Relaxed structures: Fm-3m Cu(100) on Cmcm InPO4(010)

12 cells of Cu(100) on 2 of InPO4(010), with [010] along [001]; the film is strained by −0.5% and −5.0% in the plane and +3.5% along its normal. The learned potential PET-MAD placed the film on the substrate, for up to three pairs of terminations. DFT then relaxed up to 6 Å on each side of the interface, with the rest of the substrate held and the rest of the film rigid, and the same atoms of each slab alone.

The interface (Cu84In20O80P20), relaxed in r2SCAN+rVV10:
204
Lattice="0 6.7833 0 -10.6585 0 0 0 0 44.8" pbc="T T F"
O -7.258 3.789 6.597
O -1.929 3.789 6.597
O -7.265 6.385 6.593
O -1.935 6.385 6.593
P -7.77 5.087 7.227
P -2.441 5.087 7.227
O -9.353 5.084 7.481
O -4.024 5.084 7.481
In -5.603 3.429 8.134
In -0.274 3.429 8.134
In -5.604 6.747 8.134
In -0.275 6.747 8.134
O -9.457 1.693 8.288
O -6.845 1.696 8.34
O -4.128 1.693 8.288
O -1.515 1.696 8.34
O -6.961 5.09 8.597
O -1.632 5.09 8.597
P -8.157 1.695 9.219
P -2.828 1.695 9.219
O -8.111 0.417 10.02
O -2.782 0.417 10.02
O -8.111 2.973 10.019
O -2.782 2.973 10.019
O -10.622 3.777 10.175
O -5.293 3.777 10.175
O -10.623 6.397 10.175
O -5.294 6.397 10.175
P -10.652 5.087 10.937
P -5.323 5.087 10.937
O -9.386 5.088 11.842
O -6.602 5.088 11.842
O -4.056 5.088 11.842
O -1.273 5.088 11.842
In -7.994 0 12.077
In -2.665 0 12.077
In -7.994 3.392 12.077
In -2.665 3.392 12.077
O -9.386 1.696 12.312
O -6.602 1.696 12.312
O -4.056 1.696 12.312
O -1.273 1.696 12.312
P -5.329 1.696 13.221
P 0 1.696 13.221
O -5.329 0.405 14.007
O 0 0.405 14.007
O -5.329 2.986 14.007
O 0 2.986 14.007
O -7.994 3.797 14.118
O -2.665 3.797 14.118
O -7.994 6.378 14.118
O -2.665 6.378 14.118
P -7.994 5.088 14.905
P -2.665 5.088 14.905
O -9.267 5.088 15.814
O -6.721 5.088 15.814
O -3.937 5.088 15.814
O -1.392 5.088 15.814
In -5.329 0 16.049
In 0 0 16.049
In -5.329 3.392 16.049
In 0 3.392 16.049
O -9.267 1.696 16.284
O -6.721 1.696 16.284
O -3.937 1.696 16.284
O -1.392 1.696 16.284
P -7.994 1.696 17.193
P -2.665 1.696 17.193
O -7.994 0.405 17.98
O -2.665 0.405 17.98
O -7.994 2.986 17.98
O -2.665 2.986 17.98
O -5.329 3.797 18.09
O 0 3.797 18.09
O -5.329 6.378 18.09
O 0 6.378 18.09
P -5.329 5.088 18.877
P 0 5.088 18.877
O -9.386 5.088 19.786
O -6.602 5.088 19.786
O -4.056 5.088 19.786
O -1.273 5.088 19.786
In -7.994 0 20.021
In -2.665 0 20.021
In -7.994 3.392 20.021
In -2.665 3.392 20.021
O -9.386 1.696 20.256
O -6.602 1.696 20.256
O -4.056 1.696 20.256
O -1.273 1.696 20.256
P -5.329 1.781 21.173
P 0 1.774 21.172
O -5.329 3.241 21.63
O 0 3.227 21.65
O -8.009 4.034 22.076
O -2.65 4.033 22.075
O -8.002 6.606 22.071
O -2.653 6.606 22.071
O -10.657 0.684 22.206
O -5.327 0.705 22.222
P -8.003 5.33 22.871
P -2.649 5.329 22.871
In -10.652 3.751 23.598
In -5.324 3.797 23.57
O -9.271 5.341 23.805
O -6.739 5.338 23.798
O -3.91 5.338 23.802
O -1.378 5.34 23.801
O -9.271 2.19 24.067
O -1.377 2.191 24.064
O -6.687 2.26 24.085
O -3.962 2.262 24.088
In -10.655 0.317 24.451
In -5.325 0.316 24.478
P -7.982 2.242 24.909
P -2.665 2.242 24.909
O -7.925 0.92 25.695
O -2.72 0.919 25.693
O -8.045 3.505 25.78
O -2.597 3.503 25.783
Cu -5.317 6.343 27.109
Cu -10.644 1.214 27.211
Cu -7.109 4.683 27.231
Cu -3.521 4.685 27.232
Cu -8.802 6.493 27.185
Cu -1.826 6.494 27.18
Cu -10.644 4.971 27.327
Cu -6.95 1.353 27.411
Cu -3.679 1.351 27.413
Cu -9.096 3.1 27.407
Cu -5.314 3.098 27.416
Cu -1.534 3.099 27.405
Cu -8.85 1.351 29.132
Cu -1.779 1.351 29.131
Cu -8.877 4.824 29.114
Cu -5.314 4.787 29.094
Cu -1.751 4.824 29.113
Cu -7.085 6.411 29.097
Cu -3.543 6.411 29.097
Cu -5.315 1.347 29.173
Cu -10.645 3.045 29.17
Cu -7.116 3.08 29.156
Cu -3.512 3.08 29.157
Cu -10.643 6.507 29.162
Cu -10.643 1.373 31
Cu -7.086 1.361 30.973
Cu -3.542 1.36 30.972
Cu -8.868 3.08 30.971
Cu -5.314 3.083 30.986
Cu -1.76 3.08 30.971
Cu -10.643 4.771 30.979
Cu -7.089 4.767 30.98
Cu -3.539 4.767 30.98
Cu -5.314 6.444 30.975
Cu -8.867 6.464 30.993
Cu -1.761 6.463 30.992
Cu -8.867 1.374 32.82
Cu -5.314 1.374 32.82
Cu -1.761 1.374 32.82
Cu -10.643 3.07 32.82
Cu -7.09 3.07 32.82
Cu -3.538 3.07 32.82
Cu -8.867 4.766 32.82
Cu -5.314 4.766 32.82
Cu -1.761 4.766 32.82
Cu -10.643 6.461 32.82
Cu -7.09 6.461 32.82
Cu -3.538 6.461 32.82
Cu -10.642 1.375 34.641
Cu -7.089 1.375 34.641
Cu -3.536 1.375 34.641
Cu -8.866 3.07 34.641
Cu -5.313 3.07 34.641
Cu -1.76 3.07 34.641
Cu -10.642 4.766 34.641
Cu -7.089 4.766 34.641
Cu -3.536 4.766 34.641
Cu -8.866 6.462 34.641
Cu -5.313 6.462 34.641
Cu -1.76 6.462 34.641
Cu -8.869 1.374 36.476
Cu -5.316 1.374 36.476
Cu -1.763 1.374 36.476
Cu -10.645 3.07 36.476
Cu -7.092 3.07 36.476
Cu -3.54 3.07 36.476
Cu -8.869 4.765 36.476
Cu -5.316 4.765 36.476
Cu -1.763 4.765 36.476
Cu -10.645 6.461 36.476
Cu -7.092 6.461 36.476
Cu -3.54 6.461 36.476
Cu -10.645 1.373 38.263
Cu -7.092 1.373 38.263
Cu -3.539 1.373 38.263
Cu -8.869 3.069 38.263
Cu -5.316 3.069 38.263
Cu -1.763 3.069 38.263
Cu -10.645 4.765 38.263
Cu -7.092 4.765 38.263
Cu -3.539 4.765 38.263
Cu -8.869 6.461 38.263
Cu -5.316 6.461 38.263
Cu -1.763 6.461 38.263

The strained slab of Fm-3m Cu(100) alone (Cu84), relaxed in r2SCAN+rVV10:
84
Lattice="0 6.7833 0 -10.6585 0 0 0 0 24" pbc="T T F"
Cu -10.638 1.367 6.555
Cu -7.084 1.369 6.556
Cu -3.533 1.369 6.556
Cu -8.862 3.064 6.555
Cu -5.308 3.066 6.554
Cu -1.754 3.064 6.556
Cu -10.637 4.763 6.554
Cu -7.085 4.759 6.557
Cu -3.532 4.759 6.557
Cu -8.86 6.456 6.557
Cu -5.308 6.454 6.556
Cu -1.757 6.457 6.557
Cu -8.863 1.37 8.347
Cu -5.308 1.37 8.344
Cu -1.754 1.37 8.347
Cu -10.637 3.066 8.344
Cu -7.085 3.064 8.347
Cu -3.532 3.064 8.348
Cu -8.86 4.76 8.346
Cu -5.309 4.759 8.347
Cu -1.756 4.76 8.346
Cu -10.638 6.455 8.345
Cu -7.084 6.457 8.346
Cu -3.533 6.457 8.346
Cu -10.637 1.369 10.18
Cu -7.085 1.368 10.181
Cu -3.53 1.368 10.181
Cu -8.861 3.065 10.181
Cu -5.308 3.063 10.182
Cu -1.755 3.065 10.182
Cu -10.637 4.76 10.181
Cu -7.083 4.761 10.18
Cu -3.532 4.761 10.181
Cu -8.86 6.456 10.18
Cu -5.308 6.458 10.18
Cu -1.754 6.456 10.18
Cu -8.859 1.368 12.002
Cu -5.306 1.368 12.002
Cu -1.753 1.368 12.002
Cu -10.635 3.064 12.002
Cu -7.083 3.064 12.002
Cu -3.53 3.064 12.002
Cu -8.859 4.76 12.002
Cu -5.306 4.76 12.002
Cu -1.753 4.76 12.002
Cu -10.635 6.456 12.002
Cu -7.083 6.456 12.002
Cu -3.53 6.456 12.002
Cu -10.634 1.369 13.823
Cu -7.082 1.369 13.823
Cu -3.529 1.369 13.823
Cu -8.858 3.065 13.823
Cu -5.305 3.065 13.823
Cu -1.752 3.065 13.823
Cu -10.634 4.761 13.823
Cu -7.082 4.761 13.823
Cu -3.529 4.761 13.823
Cu -8.858 6.456 13.823
Cu -5.305 6.456 13.823
Cu -1.752 6.456 13.823
Cu -8.861 1.368 15.658
Cu -5.308 1.368 15.658
Cu -1.756 1.368 15.658
Cu -10.637 3.064 15.658
Cu -7.085 3.064 15.658
Cu -3.532 3.064 15.658
Cu -8.861 4.76 15.658
Cu -5.308 4.76 15.658
Cu -1.756 4.76 15.658
Cu -10.637 6.455 15.658
Cu -7.085 6.455 15.658
Cu -3.532 6.455 15.658
Cu -10.637 1.367 17.445
Cu -7.084 1.367 17.445
Cu -3.532 1.367 17.445
Cu -8.861 3.063 17.445
Cu -5.308 3.063 17.445
Cu -1.755 3.063 17.445
Cu -10.637 4.759 17.445
Cu -7.084 4.759 17.445
Cu -3.532 4.759 17.445
Cu -8.861 6.455 17.445
Cu -5.308 6.455 17.445
Cu -1.755 6.455 17.445
